Relaxed structures: Pnnm CuSe2(010) on P42/mnm SnO2(101)

6 cells of CuSe2(010) on 4 of SnO2(101), with [001] along [1-1-1]; the film is strained by +2.0% and −4.8% in the plane and +2.5% along its normal. The learned potential PET-MAD placed the film on the substrate, for up to three pairs of terminations. DFT then relaxed up to 6 Å on each side of the interface, with the rest of the substrate held and the rest of the film rigid, and the same atoms of each slab alone.

The interface (24 Cu, 112 O, 48 Se and 56 Sn atoms), relaxed in r2SCAN+rVV10:
240
Lattice="4.7519 5.7317 0 -9.5039 11.4633 0 0 0 44.8" pbc="T T F"
O 1.494 3.852 7.14
O -3.876 6.72 7.141
O 0.876 6.72 7.141
O -3.257 9.583 7.14
O 1.494 9.583 7.14
O -8.627 12.452 7.141
O -3.876 12.452 7.141
O -3.258 15.315 7.14
Sn 0.182 5.092 8.014
Sn -2.557 7.959 8.013
Sn 2.195 7.959 8.013
Sn -4.57 10.824 8.014
Sn 0.182 10.824 8.014
Sn -7.309 13.69 8.013
Sn -2.557 13.69 8.013
Sn -4.57 16.555 8.014
O -0.911 3.379 8.714
O -1.466 6.245 8.712
O 3.286 6.245 8.712
O -5.663 9.11 8.714
O -0.911 9.11 8.714
O -6.218 11.977 8.712
O -1.466 11.977 8.712
O -5.663 14.842 8.714
O 1.455 2.027 9.895
O -3.832 4.892 9.896
O 0.92 4.892 9.896
O -3.297 7.759 9.895
O 1.455 7.759 9.895
O -8.584 10.623 9.896
O -3.832 10.623 9.896
O -3.297 13.49 9.895
Sn -0.032 3.222 10.621
Sn -2.345 6.088 10.62
Sn 2.407 6.088 10.62
Sn -4.784 8.953 10.621
Sn -0.032 8.953 10.621
Sn -7.097 11.82 10.62
Sn -2.345 11.82 10.62
Sn -4.784 14.685 10.621
O -0.927 1.568 11.441
O -1.452 4.433 11.44
O 3.3 4.433 11.44
O -5.679 7.3 11.441
O -0.927 7.299 11.441
O -6.204 10.165 11.44
O -1.452 10.165 11.44
O -5.679 13.031 11.441
O 0.924 3.098 12.469
O -3.3 5.964 12.469
O 1.452 5.964 12.469
O -3.828 8.829 12.469
O 0.923 8.829 12.469
O -8.052 11.695 12.469
O -3.3 11.695 12.469
O -3.828 14.561 12.469
Sn 0 1.436 13.281
Sn -2.376 4.302 13.281
Sn 2.376 4.302 13.281
Sn -4.752 7.168 13.281
Sn 0 7.168 13.281
Sn -7.128 10.034 13.281
Sn -2.376 10.034 13.281
Sn -4.752 12.899 13.281
O -1.452 2.64 14.093
O -0.923 5.506 14.093
O 3.828 5.506 14.093
O -6.204 8.372 14.093
O -1.452 8.372 14.093
O -5.676 11.238 14.093
O -0.923 11.238 14.093
O -6.204 14.104 14.093
O 0.924 1.306 15.126
O -3.3 4.172 15.126
O 1.452 4.172 15.126
O -3.828 7.037 15.126
O 0.923 7.037 15.126
O -8.052 9.903 15.126
O -3.3 9.903 15.126
O -3.828 12.769 15.126
Sn 0 5.376 15.938
Sn -2.376 8.242 15.938
Sn 2.376 8.242 15.938
Sn -4.752 11.107 15.938
Sn 0 11.107 15.938
Sn -7.128 13.973 15.938
Sn -2.376 13.973 15.938
Sn -4.752 16.839 15.938
O -0.924 3.714 16.75
O -1.452 6.58 16.75
O 3.3 6.58 16.75
O -5.675 9.446 16.75
O -0.923 9.446 16.75
O -6.204 12.312 16.75
O -1.452 12.312 16.75
O -5.676 15.178 16.75
O 1.452 2.38 17.783
O -3.828 5.246 17.783
O 0.923 5.246 17.783
O -3.3 8.111 17.783
O 1.452 8.111 17.783
O -8.58 10.977 17.783
O -3.828 10.977 17.783
O -3.299 13.843 17.783
Sn 0 3.584 18.595
Sn -2.376 6.45 18.595
Sn 2.376 6.45 18.595
Sn -4.752 9.316 18.595
Sn 0 9.316 18.595
Sn -7.128 12.181 18.595
Sn -2.376 12.181 18.595
Sn -4.752 15.047 18.595
O -0.923 1.922 19.407
O -1.452 4.788 19.407
O 3.299 4.788 19.407
O -5.676 7.654 19.407
O -0.924 7.654 19.407
O -6.204 10.52 19.407
O -1.452 10.52 19.407
O -5.675 13.386 19.407
O 0.907 3.461 20.445
O -3.313 6.316 20.432
O 1.454 6.302 20.436
O -3.823 9.191 20.45
O 0.926 9.182 20.427
O -8.031 12.064 20.451
O -3.277 12.084 20.451
O -3.842 14.937 20.456
Sn -2.412 4.652 21.239
Sn -4.764 7.519 21.224
Sn 0.034 7.512 21.223
Sn 0.014 1.8 21.259
Sn 2.362 4.633 21.251
Sn -7.125 10.395 21.265
Sn -2.385 10.425 21.252
Sn -4.737 13.278 21.283
O -1.487 3.004 22.023
O 3.857 5.821 21.95
O -0.972 5.878 21.994
O -6.236 8.685 21.999
O -1.398 8.76 21.988
O -5.608 11.563 22.007
O -0.884 11.577 22.054
O -6.236 14.441 22.061
O 0.878 1.653 23.142
O 1.45 4.55 23.144
O -3.835 7.398 23.081
O 0.885 7.392 23.106
O -3.358 4.505 23.168
O -7.972 10.258 23.168
O -3.182 10.269 23.167
O -3.817 13.122 23.183
Sn -2.3 8.494 23.749
Sn 4.647 5.628 23.8
Sn -0.138 5.695 23.83
Sn -2.306 2.824 23.898
Sn -6.946 8.529 23.924
Sn -4.854 11.433 23.911
Sn -0.035 11.492 23.933
Sn -7.055 14.307 23.973
O 3.231 6.87 24.542
O -5.438 9.684 24.602
O -0.962 4.115 24.708
O -1.424 6.999 24.672
O -6.343 12.601 24.69
O -5.572 15.491 24.718
O -1.437 12.595 24.768
O -1.026 9.78 24.858
Se 0.957 3.412 26.377
Se -3.474 6.33 26.547
Se 1.221 8.047 26.602
Se -7.498 9.268 26.617
Se -0.892 9.311 26.622
Se -4.729 12.052 26.645
Se 3.663 6.258 26.787
Cu 1.127 5.685 27.233
Cu -1.3 2.904 27.458
Cu -3.291 8.569 27.479
Cu -7.037 11.437 27.613
Cu -0.839 11.532 27.595
Cu -4.781 14.328 27.641
Se -1.533 5.322 27.688
Se -5.773 8.179 27.879
Se -3.173 10.926 27.982
Se -7.105 13.834 27.986
Se -4.654 16.664 28.472
Se 1.581 5.316 29.699
Se -2.35 8.077 29.747
Se -0.752 2.392 29.834
Se 0.035 10.906 29.85
Se -6.263 10.96 29.945
Se -3.959 13.789 29.972
Cu -2.254 5.692 30.14
Cu 1.645 2.958 30.429
Cu -6.272 8.578 30.446
Cu -3.899 11.463 30.625
Cu 3.98 5.804 30.703
Cu -0.022 8.662 30.745
Se -2.334 3.491 31.147
Se -0.003 6.295 31.116
Se -3.91 9.11 31.184
Se -1.529 12.009 31.229
Se -7.785 12.105 31.299
Se -5.533 14.888 31.322
Se 0.832 3.437 33.056
Se -3.128 6.303 33.056
Se 3.208 6.303 33.056
Se -7.088 9.169 33.056
Se -0.752 9.169 33.056
Se -4.712 12.034 33.056
Cu -1.562 2.901 33.784
Cu 0.814 5.767 33.784
Cu -3.146 8.633 33.784
Cu -7.106 11.498 33.784
Cu -0.77 11.498 33.784
Cu -4.73 14.364 33.784
Se -1.589 5.238 34.449
Se -5.549 8.103 34.449
Se 0.787 8.103 34.449
Se -3.173 10.969 34.449
Se -7.133 13.835 34.449
Se -4.757 16.701 34.449
Se -0.846 2.406 36.371
Se 1.53 5.272 36.371
Se -2.43 8.138 36.371
Se -6.39 11.004 36.371
Se -0.054 11.004 36.371
Se -4.014 13.87 36.371
Cu 1.641 2.874 36.775
Cu -2.319 5.74 36.775
Cu 4.017 5.74 36.775
Cu -6.279 8.606 36.775
Cu 0.057 8.606 36.775
Cu -3.903 11.472 36.775
Se -2.427 3.508 37.703
Se -0.051 6.374 37.703
Se -4.011 9.24 37.703
Se -7.97 12.105 37.703
Se -1.635 12.105 37.703
Se -5.595 14.971 37.703

The strained slab of Pnnm CuSe2(010) alone (24 Cu and 48 Se atoms), relaxed in r2SCAN+rVV10:
72
Lattice="4.7519 5.7317 0 -9.5039 11.4633 0 0 0 25.6" pbc="T T F"
Se 0.71 3.515 7.241
Se -3.249 6.381 7.241
Se 3.086 6.38 7.241
Se -7.209 9.246 7.241
Se -0.873 9.247 7.241
Se -4.834 12.112 7.241
Cu -1.536 2.873 8.168
Cu 0.839 5.739 8.168
Cu -3.12 8.605 8.168
Cu -7.081 11.47 8.168
Cu -0.744 11.471 8.168
Cu -4.705 14.336 8.168
Se -1.606 5.266 8.493
Se -5.566 8.132 8.493
Se 0.77 8.132 8.493
Se -3.19 10.998 8.493
Se -7.15 13.864 8.493
Se -4.774 16.73 8.493
Se -0.778 2.378 10.503
Se 1.597 5.244 10.503
Se -2.362 8.11 10.503
Se -6.322 10.976 10.503
Se 0.014 10.976 10.503
Se -3.946 13.841 10.503
Cu 1.608 2.923 11.202
Cu -2.351 5.789 11.202
Cu 3.985 5.789 11.202
Cu -6.311 8.655 11.201
Cu 0.025 8.655 11.202
Cu -3.935 11.52 11.202
Se -2.349 3.453 11.858
Se 0.026 6.318 11.858
Se -3.934 9.184 11.858
Se -7.894 12.05 11.858
Se -1.558 12.05 11.858
Se -5.518 14.916 11.858
Se 0.823 3.455 13.675
Se -3.137 6.321 13.675
Se 3.199 6.321 13.675
Se -7.097 9.187 13.675
Se -0.761 9.187 13.675
Se -4.721 12.052 13.675
Cu -1.571 2.919 14.403
Cu 0.805 5.785 14.403
Cu -3.155 8.651 14.403
Cu -7.115 11.516 14.403
Cu -0.779 11.516 14.403
Cu -4.739 14.382 14.403
Se -1.598 5.255 15.068
Se -5.558 8.121 15.068
Se 0.778 8.121 15.068
Se -3.182 10.987 15.068
Se -7.142 13.853 15.068
Se -4.766 16.719 15.068
Se -0.855 2.424 16.99
Se 1.521 5.29 16.99
Se -2.439 8.156 16.99
Se -6.399 11.021 16.99
Se -0.063 11.021 16.99
Se -4.023 13.887 16.99
Cu 1.632 2.892 17.394
Cu -2.328 5.758 17.394
Cu 4.008 5.758 17.394
Cu -6.288 8.624 17.394
Cu 0.048 8.624 17.394
Cu -3.912 11.49 17.394
Se -2.436 3.526 18.322
Se -0.06 6.392 18.322
Se -4.019 9.258 18.322
Se -7.979 12.123 18.322
Se -1.643 12.123 18.322
Se -5.603 14.989 18.322
